Relaxed structures from a DFT study of MgCp2 adsorbed on bare cubic TaN(100), distorted

They can include metastable forms and reference structures, such as a clean host or a free molecule. Learned potentials proposed many of the starting structures, and made any amorphous part.

A slab (C10H10MgN48Ta48), relaxed in r2SCAN+rVV10 with the first 32 atoms held:
117
Lattice="12.4087 0 0 0 12.4087 0 0 0 26" pbc="T T F"
N 0 0 5
N 3.102 0 5
N 6.204 0 5
N 9.306 0 5
Ta 1.551 1.551 5
Ta 4.653 1.551 5
Ta 7.755 1.551 5
Ta 10.858 1.551 5
N 0 3.102 5
N 3.102 3.102 5
N 6.204 3.102 5
N 9.306 3.102 5
Ta 1.551 4.653 5
Ta 4.653 4.653 5
Ta 7.755 4.653 5
Ta 10.858 4.653 5
N 0 6.204 5
N 3.102 6.204 5
N 6.204 6.204 5
N 9.306 6.204 5
Ta 1.551 7.755 5
Ta 4.653 7.755 5
Ta 7.755 7.755 5
Ta 10.858 7.755 5
N 0 9.306 5
N 3.102 9.306 5
N 6.204 9.306 5
N 9.306 9.306 5
Ta 1.551 10.858 5
Ta 4.653 10.858 5
Ta 7.755 10.858 5
Ta 10.858 10.858 5
N 4.616 1.358 7.098
N 1.592 1.739 7.095
N 7.774 1.717 7.135
Ta 9.457 3.101 7.103
N 1.601 4.463 7.109
N 4.592 4.823 7.122
N 10.849 4.83 7.138
Ta 9.156 6.205 7.12
N 4.603 7.573 7.112
N 10.844 7.588 7.141
N 1.595 7.949 7.089
Ta 9.445 9.315 7.115
N 1.591 10.677 7.098
N 7.76 10.686 7.146
N 4.611 11.043 7.103
N 10.86 11.028 7.145
Ta 9.174 12.399 7.113
Ta 0.152 0.003 7.203
Ta 2.893 0.004 7.16
N 10.854 1.378 7.15
Ta 3.318 3.083 7.159
Ta 6.062 3.107 7.198
Ta 12.324 3.101 7.227
N 7.769 4.486 7.15
Ta 0.148 6.206 7.194
Ta 2.891 6.21 7.167
Ta 6.266 6.212 7.242
N 7.76 7.921 7.155
Ta 3.325 9.309 7.156
Ta 6.048 9.294 7.202
Ta 12.318 9.308 7.231
Ta 6.297 12.407 7.232
Ta 7.629 1.423 9.236
Ta 4.771 1.478 9.22
Ta 1.446 1.609 9.215
Ta 10.997 1.657 9.24
Ta 11.004 4.535 9.229
Ta 1.441 4.571 9.22
Ta 1.411 7.815 9.207
Ta 10.969 7.869 9.238
Ta 10.971 10.746 9.238
Ta 1.419 10.794 9.216
Ta 4.774 10.965 9.218
Ta 7.626 10.969 9.243
N 3.147 3.116 9.345
N 9.331 3.087 9.304
Ta 4.808 4.785 9.252
Ta 7.641 4.771 9.291
N 9.306 6.21 9.33
Ta 7.606 7.629 9.263
N 3.105 9.326 9.289
N 9.306 9.302 9.342
N 3.056 6.197 9.351
Ta 4.775 7.656 9.352
N 3.064 12.406 9.381
N 9.3 12.404 9.352
N 6.234 3.095 9.525
N 6.238 9.323 9.529
N 12.371 0 9.564
N 12.37 6.198 9.551
N 6.186 0.006 9.931
N 0.04 3.092 9.9
N 0.024 9.306 9.888
N 6.242 6.2 10.197
H 8.693 3.788 11.196
H 3.56 8.614 11.231
C 4.209 7.973 11.822
C 8.262 4.39 11.991
H 2.957 6.143 12.102
H 9.648 6.139 12.104
Mg 6.481 6.05 12.244
C 3.774 6.763 12.441
H 5.796 9.423 12.431
C 8.87 5.544 12.563
C 5.274 8.494 12.614
H 6.712 3 12.8
C 7.312 3.891 12.928
C 4.572 6.526 13.558
C 5.508 7.616 13.672
C 8.29 5.759 13.822
C 7.332 4.733 14.053
H 4.464 5.707 14.254
H 8.533 6.564 14.501
H 6.223 7.755 14.469
H 6.723 4.627 14.938

A slab (C10H10MgN48Ta48), relaxed in r2SCAN+rVV10 with the first 32 atoms held:
117
Lattice="12.4087 0 0 0 12.4087 0 0 0 26" pbc="T T F"
N 0 0 5
N 3.102 0 5
N 6.204 0 5
N 9.306 0 5
Ta 1.551 1.551 5
Ta 4.653 1.551 5
Ta 7.755 1.551 5
Ta 10.858 1.551 5
N 0 3.102 5
N 3.102 3.102 5
N 6.204 3.102 5
N 9.306 3.102 5
Ta 1.551 4.653 5
Ta 4.653 4.653 5
Ta 7.755 4.653 5
Ta 10.858 4.653 5
N 0 6.204 5
N 3.102 6.204 5
N 6.204 6.204 5
N 9.306 6.204 5
Ta 1.551 7.755 5
Ta 4.653 7.755 5
Ta 7.755 7.755 5
Ta 10.858 7.755 5
N 0 9.306 5
N 3.102 9.306 5
N 6.204 9.306 5
N 9.306 9.306 5
Ta 1.551 10.858 5
Ta 4.653 10.858 5
Ta 7.755 10.858 5
Ta 10.858 10.858 5
N 4.617 1.36 7.095
N 10.844 1.382 7.15
N 1.593 1.742 7.095
N 7.777 1.712 7.129
Ta 9.452 3.115 7.105
N 1.599 4.465 7.107
N 4.589 4.824 7.123
N 10.855 4.834 7.135
Ta 9.152 6.196 7.121
N 4.6 7.569 7.097
N 10.839 7.592 7.141
N 1.596 7.952 7.091
Ta 9.442 9.322 7.117
N 1.589 10.68 7.099
N 4.613 11.043 7.106
N 10.866 11.031 7.144
Ta 9.172 12.387 7.112
Ta 0.15 0.007 7.201
Ta 2.895 0.007 7.161
Ta 3.318 3.084 7.158
Ta 6.064 3.114 7.197
Ta 12.322 3.101 7.226
N 7.765 4.489 7.171
Ta 0.147 6.21 7.195
Ta 2.888 6.211 7.168
Ta 6.275 6.196 7.245
N 7.762 7.915 7.154
Ta 3.321 9.315 7.152
Ta 6.05 9.294 7.204
Ta 12.316 9.308 7.232
N 7.752 10.68 7.153
Ta 6.297 12.403 7.232
Ta 7.632 1.422 9.23
Ta 4.769 1.476 9.216
Ta 1.446 1.612 9.215
Ta 11 1.654 9.239
Ta 11.001 4.533 9.225
Ta 1.441 4.576 9.22
Ta 1.41 7.816 9.211
Ta 10.968 7.869 9.237
Ta 10.969 10.747 9.236
Ta 1.419 10.795 9.216
Ta 4.776 10.97 9.222
Ta 7.624 10.971 9.25
N 3.147 3.116 9.342
N 9.335 3.079 9.296
Ta 4.805 4.79 9.252
N 9.306 6.212 9.321
Ta 7.604 7.628 9.264
Ta 4.761 7.681 9.287
N 3.105 9.325 9.296
N 9.305 9.302 9.343
Ta 7.627 4.784 9.365
N 3.057 6.202 9.367
N 3.064 12.407 9.383
N 9.301 12.403 9.352
N 6.229 3.095 9.507
N 6.235 9.326 9.539
N 12.374 -0.001 9.565
N 12.368 6.2 9.553
N 6.186 0.011 9.933
N 0.04 3.094 9.898
N 0.022 9.306 9.887
N 6.183 6.245 10.194
H 3.73 8.644 11.145
H 8.801 3.739 11.247
C 8.185 4.413 11.836
C 4.215 8.088 11.946
H 9.528 6.18 12.098
H 2.836 6.354 12.241
Mg 5.992 6.446 12.239
C 8.678 5.606 12.442
H 6.525 3.052 12.453
C 7.089 3.958 12.627
C 3.63 6.979 12.625
H 5.794 9.53 12.594
C 5.196 8.656 12.811
C 7.887 5.899 13.551
C 6.897 4.859 13.674
C 4.255 6.859 13.874
C 5.221 7.898 13.992
H 8.034 6.721 14.238
H 6.177 4.762 14.473
H 4.038 6.109 14.621
H 5.864 8.068 14.842

A slab (C10H10MgN48Ta48), relaxed in r2SCAN+rVV10 with the first 32 atoms held:
117
Lattice="12.4087 0 0 0 12.4087 0 0 0 26" pbc="T T F"
N 0 0 5
N 3.102 0 5
N 6.204 0 5
N 9.306 0 5
Ta 1.551 1.551 5
Ta 4.653 1.551 5
Ta 7.755 1.551 5
Ta 10.858 1.551 5
N 0 3.102 5
N 3.102 3.102 5
N 6.204 3.102 5
N 9.306 3.102 5
Ta 1.551 4.653 5
Ta 4.653 4.653 5
Ta 7.755 4.653 5
Ta 10.858 4.653 5
N 0 6.204 5
N 3.102 6.204 5
N 6.204 6.204 5
N 9.306 6.204 5
Ta 1.551 7.755 5
Ta 4.653 7.755 5
Ta 7.755 7.755 5
Ta 10.858 7.755 5
N 0 9.306 5
N 3.102 9.306 5
N 6.204 9.306 5
N 9.306 9.306 5
Ta 1.551 10.858 5
Ta 4.653 10.858 5
Ta 7.755 10.858 5
Ta 10.858 10.858 5
N 4.606 1.381 7.111
N 10.848 1.364 7.121
N 7.759 1.722 7.127
N 1.54 1.754 7.104
Ta 9.454 3.096 7.112
N 1.545 4.449 7.107
N 7.768 4.487 7.128
N 4.603 4.827 7.108
N 10.835 4.839 7.13
Ta 9.148 6.22 7.114
N 4.601 7.567 7.106
N 10.85 7.583 7.149
N 1.61 7.937 7.106
N 7.757 7.937 7.147
Ta 9.457 9.3 7.122
N 1.611 10.675 7.103
N 7.768 10.681 7.149
N 10.843 11.023 7.142
N 4.596 11.051 7.107
Ta 9.149 12.405 7.114
Ta 2.896 0.022 7.154
Ta 3.287 3.102 7.158
Ta 6.053 3.105 7.19
Ta 0.137 6.208 7.218
Ta 2.896 6.185 7.15
Ta 6.283 6.208 7.225
Ta 3.325 9.308 7.157
Ta 6.062 9.311 7.189
Ta 12.329 9.305 7.226
Ta 0.136 12.404 7.223
Ta 6.281 12.406 7.222
Ta 12.258 3.098 7.273
Ta 7.623 1.434 9.229
Ta 1.491 1.499 9.204
Ta 4.779 1.465 9.228
Ta 10.95 4.553 9.226
Ta 1.484 4.705 9.206
Ta 4.774 4.736 9.224
Ta 7.622 4.774 9.231
Ta 7.619 7.647 9.246
Ta 4.762 7.667 9.228
Ta 1.432 7.818 9.227
Ta 10.979 7.861 9.247
Ta 10.981 10.742 9.244
Ta 1.434 10.791 9.224
Ta 4.763 10.951 9.229
Ta 7.611 10.969 9.248
Ta 10.937 1.674 9.257
N 3.141 3.102 9.336
N 9.273 3.11 9.294
N 3.129 9.306 9.348
N 9.31 9.304 9.348
N 9.287 12.399 9.332
N 3.068 6.224 9.418
N 9.288 6.207 9.354
N 3.069 12.39 9.422
N 6.223 3.104 9.536
N 6.223 9.307 9.547
N 0.133 3.108 9.626
N 12.364 6.206 9.609
N 12.365 12.403 9.588
N 6.186 6.206 9.944
N 0.029 9.305 9.908
N 6.188 12.407 9.96
H 11.569 1.281 11.889
C 10.712 1.943 11.958
H 8.997 0.518 12.108
C 10.758 3.368 12.116
H 11.654 3.975 12.083
C 9.358 1.536 12.153
C 8.582 2.689 12.404
C 9.446 3.82 12.381
H 7.51 2.715 12.541
H 9.144 4.85 12.511
Mg 10.097 2.465 14.178
H 12.402 1.092 15.565
C 11.498 1.632 15.804
H 9.969 0.011 15.936
H 12.197 3.747 15.935
C 10.213 1.061 15.999
C 11.389 3.033 15.999
C 9.311 2.109 16.315
C 10.038 3.328 16.314
H 8.26 1.997 16.535
H 9.637 4.307 16.535

A slab (C10H10MgN48Ta48), relaxed in rev-vdW-DF2 with the first 32 atoms held:
117
Lattice="12.4534 0 0 0 12.4534 0 0 0 26.0936" pbc="T T F"
N 0 0 5.018
N 3.113 0 5.018
N 6.226 0 5.018
N 9.339 0 5.018
Ta 1.557 1.557 5.018
Ta 4.67 1.557 5.018
Ta 7.783 1.557 5.018
Ta 10.897 1.557 5.018
N 0 3.113 5.018
N 3.113 3.113 5.018
N 6.226 3.113 5.018
N 9.339 3.113 5.018
Ta 1.557 4.67 5.018
Ta 4.67 4.67 5.018
Ta 7.783 4.67 5.018
Ta 10.897 4.67 5.018
N 0 6.226 5.018
N 3.113 6.226 5.018
N 6.226 6.226 5.018
N 9.339 6.226 5.018
Ta 1.557 7.783 5.018
Ta 4.67 7.783 5.018
Ta 7.783 7.783 5.018
Ta 10.897 7.783 5.018
N 0 9.339 5.018
N 3.113 9.339 5.018
N 6.226 9.339 5.018
N 9.339 9.339 5.018
Ta 1.557 10.897 5.018
Ta 4.67 10.897 5.018
Ta 7.783 10.897 5.018
Ta 10.897 10.897 5.018
N 4.661 1.388 7.139
N 10.884 4.849 7.144
N 4.634 7.62 7.127
N 1.581 7.974 7.144
N 4.657 11.068 7.144
N 10.887 11.067 7.15
Ta 2.958 0.01 7.181
N 10.884 1.388 7.158
N 1.572 1.737 7.157
N 7.803 1.729 7.153
Ta 3.294 3.097 7.178
Ta 6.112 3.135 7.23
Ta 9.498 3.118 7.156
Ta 12.344 3.112 7.245
N 1.583 4.49 7.16
N 7.803 4.506 7.183
N 4.62 4.825 7.161
Ta 0.119 6.231 7.246
Ta 2.95 6.238 7.196
Ta 9.171 6.221 7.171
N 10.879 7.615 7.154
N 7.794 7.944 7.184
Ta 6.095 9.326 7.241
Ta 9.489 9.344 7.167
Ta 12.34 9.345 7.243
Ta 3.3 9.35 7.175
N 1.577 10.729 7.154
N 7.792 10.72 7.171
Ta 9.195 12.446 7.162
Ta 0.117 0.006 7.251
Ta 6.295 6.22 7.256
Ta 6.331 12.452 7.252
Ta 11.002 4.627 9.243
Ta 7.68 1.449 9.266
Ta 1.474 1.501 9.272
Ta 4.751 1.502 9.259
Ta 10.998 1.567 9.262
N 9.364 3.095 9.338
Ta 1.474 4.706 9.27
Ta 4.798 4.8 9.302
Ta 1.445 7.727 9.258
Ta 4.749 7.727 9.333
Ta 7.638 7.67 9.31
Ta 10.969 7.822 9.258
N 3.111 9.363 9.325
Ta 1.46 10.948 9.27
Ta 10.981 10.874 9.257
Ta 4.765 10.985 9.259
Ta 7.683 10.99 9.283
N 9.342 0.001 9.44
N 3.15 3.127 9.358
Ta 7.666 4.781 9.4
N 9.344 6.237 9.403
N 9.345 9.336 9.386
N 6.232 3.104 9.537
N 3.075 6.223 9.48
N 3.088 12.45 9.487
N 6.251 9.361 9.569
N 0.049 3.103 9.67
N 12.403 6.221 9.705
N 0.036 9.34 9.666
N 12.419 12.452 9.746
N 6.208 0.008 9.867
N 6.205 6.267 10.205
H 3.704 8.701 11.196
H 8.823 3.698 11.313
C 8.17 4.38 11.866
C 4.263 8.172 11.979
H 9.54 6.12 12.244
Mg 6.015 6.502 12.259
H 6.452 3.025 12.379
H 5.899 9.641 12.444
C 8.659 5.55 12.533
H 2.873 6.475 12.475
C 7.031 3.919 12.604
C 3.703 7.115 12.769
C 5.299 8.788 12.755
C 7.826 5.824 13.621
C 6.805 4.798 13.668
C 4.397 7.073 13.991
C 5.385 8.107 13.982
H 7.963 6.622 14.348
H 6.045 4.688 14.438
H 4.214 6.377 14.806
H 6.082 8.329 14.787

A slab (C10H10MgN48Ta48), relaxed in vdW-DF2 with the first 32 atoms held:
117
Lattice="12.7711 0 0 0 12.7711 0 0 0 26.7592" pbc="T T F"
N 0 0 5.146
N 3.193 0 5.146
N 6.385 0 5.146
N 9.578 0 5.146
Ta 1.596 1.596 5.146
Ta 4.789 1.596 5.146
Ta 7.981 1.596 5.146
Ta 11.175 1.596 5.146
N 0 3.193 5.146
N 3.193 3.193 5.146
N 6.385 3.193 5.146
N 9.578 3.193 5.146
Ta 1.596 4.789 5.146
Ta 4.789 4.789 5.146
Ta 7.981 4.789 5.146
Ta 11.175 4.789 5.146
N 0 6.385 5.146
N 3.193 6.385 5.146
N 6.385 6.385 5.146
N 9.578 6.385 5.146
Ta 1.596 7.981 5.146
Ta 4.789 7.981 5.146
Ta 7.981 7.981 5.146
Ta 11.175 7.981 5.146
N 0 9.578 5.146
N 3.193 9.578 5.146
N 6.385 9.578 5.146
N 9.578 9.578 5.146
Ta 1.596 11.175 5.146
Ta 4.789 11.175 5.146
Ta 7.981 11.175 5.146
Ta 11.175 11.175 5.146
N 4.731 1.387 7.312
N 8.037 1.691 7.338
N 1.666 1.8 7.316
Ta 9.633 3.349 7.331
N 1.651 4.62 7.335
Ta 9.508 6.248 7.349
N 4.732 7.773 7.313
N 1.66 8.187 7.311
Ta 9.645 9.718 7.332
N 1.639 11.011 7.331
N 4.741 11.341 7.339
Ta 9.513 12.634 7.33
Ta 0.184 0.035 7.406
Ta 2.956 0.012 7.378
N 11.124 1.503 7.351
Ta 3.439 3.173 7.371
Ta 6.207 3.171 7.412
N 7.881 4.655 7.395
N 4.735 4.944 7.363
N 11.276 4.944 7.372
Ta 0.187 6.417 7.405
Ta 2.959 6.399 7.387
N 11.122 7.886 7.352
N 8.02 8.066 7.359
Ta 6.202 9.543 7.424
Ta 3.435 9.57 7.371
N 7.888 11.018 7.399
N 11.275 11.332 7.373
Ta 12.736 3.194 7.503
Ta 6.428 6.359 7.536
Ta 12.719 9.585 7.507
Ta 6.434 12.758 7.51
Ta 7.845 1.437 9.525
Ta 4.938 1.498 9.54
Ta 1.455 1.705 9.542
Ta 11.329 1.739 9.534
Ta 1.472 4.675 9.549
Ta 1.417 8.092 9.536
Ta 11.294 8.131 9.537
N 3.176 9.59 9.55
Ta 1.438 11.065 9.547
N 3.179 0 9.594
N 3.213 3.196 9.573
N 9.631 3.178 9.555
Ta 11.355 4.641 9.552
Ta 4.967 4.955 9.587
N 3.176 6.378 9.604
N 9.559 6.404 9.585
Ta 7.817 7.829 9.555
Ta 4.909 7.899 9.569
N 9.593 9.577 9.597
Ta 11.306 11.033 9.564
Ta 4.936 11.321 9.551
Ta 7.83 11.316 9.585
N 9.553 12.767 9.599
Ta 7.847 4.946 9.719
N 12.734 0.005 9.794
N 6.417 3.189 9.767
N 12.732 6.392 9.792
N 6.419 9.596 9.801
N 6.368 0.016 10.303
N 0.033 3.184 10.29
N 0.005 9.579 10.283
N 6.345 6.453 10.58
H 3.82 8.943 11.638
H 9.128 3.807 11.722
C 8.464 4.497 12.225
H 9.793 6.28 12.546
C 4.277 8.405 12.455
Mg 6.086 6.711 12.64
H 6.773 3.136 12.799
C 8.92 5.716 12.841
H 2.885 6.671 12.753
C 7.318 4.052 12.973
C 3.702 7.274 13.123
H 5.896 9.819 13.099
C 5.302 8.941 13.304
C 8.049 6.045 13.883
C 7.043 4.994 13.971
C 4.369 7.113 14.359
C 5.355 8.145 14.473
H 8.165 6.869 14.572
H 6.295 4.898 14.744
H 4.163 6.351 15.095
H 6.019 8.294 15.311
